Relaxed structures: Ba8Bi5Se

One point defect at a time was put into Ba8Bi5Se: Ba vacancy (9-fold site); Bi vacancy (site 1 of 2); Bi vacancy (site 2 of 2). The perfect cell has 28 atoms. Its lattice was held, and the atoms relaxed.

Ba8Bi5Se (I-4), relaxed in r2SCAN:
{"group": "I-4", "cell": {"a": 10.554, "c": 10.619}, "sites": [["Ba", "8g", 0.0682, 0.1881, 0.6991], ["Ba", "8g", 0.0728, 0.3224, 0.0553], ["Bi", "2a", 0, 0, 0], ["Bi", "8g", 0.1257, 0.2499, 0.3764], ["Se", "2d", 0, 0.5, 0.75]]}

Ba8Bi5Se (I-4), relaxed in PBEsol:
{"group": "I-4", "cell": {"a": 10.374, "c": 10.425}, "sites": [["Ba", "8g", 0.0698, 0.1878, 0.6999], ["Ba", "8g", 0.0727, 0.3238, 0.0529], ["Bi", "2a", 0, 0, 0], ["Bi", "8g", 0.1246, 0.2493, 0.3753], ["Se", "2d", 0, 0.5, 0.75]]}

A neutral Ba vacancy (9-fold site) in Ba8Bi5Se (I-4), 28-atom cell, relaxed in r2SCAN:
27
Lattice="0 10.5539 0 10.5539 0 0 0 0 -10.619" pbc="T T T"
Ba 0.77 7.131 -10.182
Ba 9.739 3.414 -10.084
Bi 2.564 3.948 -9.308
Bi 7.851 6.682 -9.289
Ba 5.96 3.441 -8.555
Se 5.315 0.201 -8.125
Ba 4.591 7.537 -7.934
Ba 1.999 0.711 -7.387
Ba 8.59 9.854 -7.45
Bi 1.135 7.889 -6.784
Bi 9.191 2.645 -6.678
Ba 1.823 4.515 -5.884
Ba 8.661 6.026 -5.852
Bi 5.277 5.123 -5.206
Ba 5.897 1.435 -4.795
Bi 2.524 1.389 -3.952
Bi 8.043 9.143 -3.987
Ba 1.085 8.572 -3.355
Ba 9.735 2.004 -3.237
Se 0.028 5.316 -2.696
Ba 7.207 6.051 -2.17
Ba 3.304 4.484 -2.119
Bi 6.576 2.65 -1.399
Bi 4.116 7.771 -1.015
Ba 7.188 9.814 -0.564
Ba 3.471 0.736 -0.544
Bi 0.05 0.025 -0.056

A neutral Ba vacancy (9-fold site) in Ba8Bi5Se (I-4), 28-atom cell, relaxed in PBEsol:
27
Lattice="0 10.3739 0 10.3739 0 0 0 0 -10.425" pbc="T T T"
Ba 0.74 7.008 -10.022
Ba 9.578 3.384 -9.937
Bi 2.531 3.905 -9.12
Bi 7.71 6.562 -9.117
Ba 5.878 3.386 -8.395
Se 5.233 0.197 -7.992
Ba 4.504 7.396 -7.775
Ba 1.961 0.715 -7.269
Ba 8.443 9.676 -7.318
Bi 1.103 7.756 -6.672
Bi 9.056 2.594 -6.582
Ba 1.781 4.436 -5.75
Ba 8.526 5.919 -5.726
Bi 5.195 5 -5.105
Ba 5.795 1.392 -4.732
Bi 2.473 1.355 -3.87
Bi 7.94 9.004 -3.897
Ba 1.089 8.416 -3.282
Ba 9.549 1.965 -3.182
Se 0.02 5.22 -2.649
Ba 3.239 4.397 -2.078
Ba 7.079 5.971 -2.141
Bi 6.447 2.619 -1.392
Bi 4.04 7.629 -0.974
Ba 3.421 0.719 -0.515
Ba 7.048 9.66 -0.525
Bi 0.047 0.033 -0.058

A neutral Bi vacancy (site 1 of 2) in Ba8Bi5Se (I-4), 28-atom cell, relaxed in r2SCAN:
{"group": "P-4", "cell": {"a": 10.554, "c": 10.619}, "sites": [["Ba", "4h", 0.0739, 0.1935, 0.6824], ["Ba", "4h", 0.0782, 0.3296, 0.0518], ["Ba", "4h", 0.1793, 0.5674, 0.4387], ["Ba", "4h", 0.3125, 0.5677, 0.7994], ["Bi", "1d", 0.5, 0.5, 0.5], ["Bi", "4h", 0.1242, 0.2446, 0.3648], ["Bi", "4h", 0.2451, 0.6324, 0.1197], ["Se", "2g", 0, 0.5, 0.742]]}

A neutral Bi vacancy (site 1 of 2) in Ba8Bi5Se (I-4), 28-atom cell, relaxed in PBEsol:
{"group": "P-4", "cell": {"a": 10.374, "c": 10.425}, "sites": [["Ba", "4h", 0.0753, 0.1933, 0.6838], ["Ba", "4h", 0.078, 0.3298, 0.0491], ["Ba", "4h", 0.1776, 0.5679, 0.4414], ["Ba", "4h", 0.3134, 0.5692, 0.7988], ["Bi", "1d", 0.5, 0.5, 0.5], ["Bi", "4h", 0.1232, 0.2444, 0.3644], ["Bi", "4h", 0.2457, 0.6296, 0.1211], ["Se", "2g", 0, 0.5, 0.7434]]}

A neutral Bi vacancy (site 2 of 2) in Ba8Bi5Se (I-4), 28-atom cell, relaxed in r2SCAN:
27
Lattice="0 10.5539 0 10.5539 0 0 0 0 -10.619" pbc="T T T"
Bi 10.5 0.085 -10.541
Ba 9.76 3.49 -10.161
Ba 0.798 7.229 -9.942
Bi 2.553 3.94 -9.26
Bi 7.964 6.543 -9.237
Ba 5.887 3.334 -8.576
Ba 4.612 7.263 -8.505
Se 5.41 0.034 -7.898
Ba 2.183 0.64 -7.514
Ba 8.657 9.763 -7.447
Bi 1.385 7.925 -6.588
Ba 2.057 4.571 -5.863
Ba 8.763 6.096 -5.829
Bi 5.415 5.2 -5.326
Ba 5.85 1.803 -4.653
Ba 4.551 8.582 -4.685
Bi 2.466 1.343 -4.09
Bi 7.946 9.287 -4.036
Ba 0.729 8.591 -3.193
Ba 9.714 1.905 -3.145
Se 10.484 5.204 -2.761
Ba 3.26 4.571 -2.06
Ba 7.206 6.006 -2.084
Bi 6.528 2.647 -1.323
Bi 3.943 7.923 -1.294
Ba 3.308 0.785 -0.733
Ba 7.137 9.81 -0.598

A neutral Bi vacancy (site 2 of 2) in Ba8Bi5Se (I-4), 28-atom cell, relaxed in PBEsol:
27
Lattice="0 10.3739 0 10.3739 0 0 0 0 -10.425" pbc="T T T"
Bi 10.329 0.084 -10.368
Ba 9.595 3.445 -9.995
Ba 0.784 7.088 -9.789
Bi 2.521 3.885 -9.085
Bi 7.818 6.439 -9.06
Ba 5.807 3.279 -8.405
Ba 4.513 7.137 -8.336
Se 5.315 0.03 -7.76
Ba 2.143 0.641 -7.395
Ba 8.517 9.602 -7.31
Bi 1.342 7.795 -6.474
Ba 1.995 4.487 -5.735
Ba 8.621 5.981 -5.708
Bi 5.309 5.113 -5.223
Ba 5.762 1.755 -4.593
Ba 4.46 8.455 -4.619
Bi 2.428 1.304 -4.013
Bi 7.807 9.116 -3.952
Ba 9.539 1.874 -3.096
Ba 0.724 8.442 -3.116
Se 10.316 5.117 -2.684
Ba 7.086 5.923 -2.053
Ba 3.21 4.48 -2.038
Bi 6.419 2.606 -1.307
Bi 3.884 7.785 -1.275
Ba 3.279 0.777 -0.701
Ba 7.003 9.636 -0.561
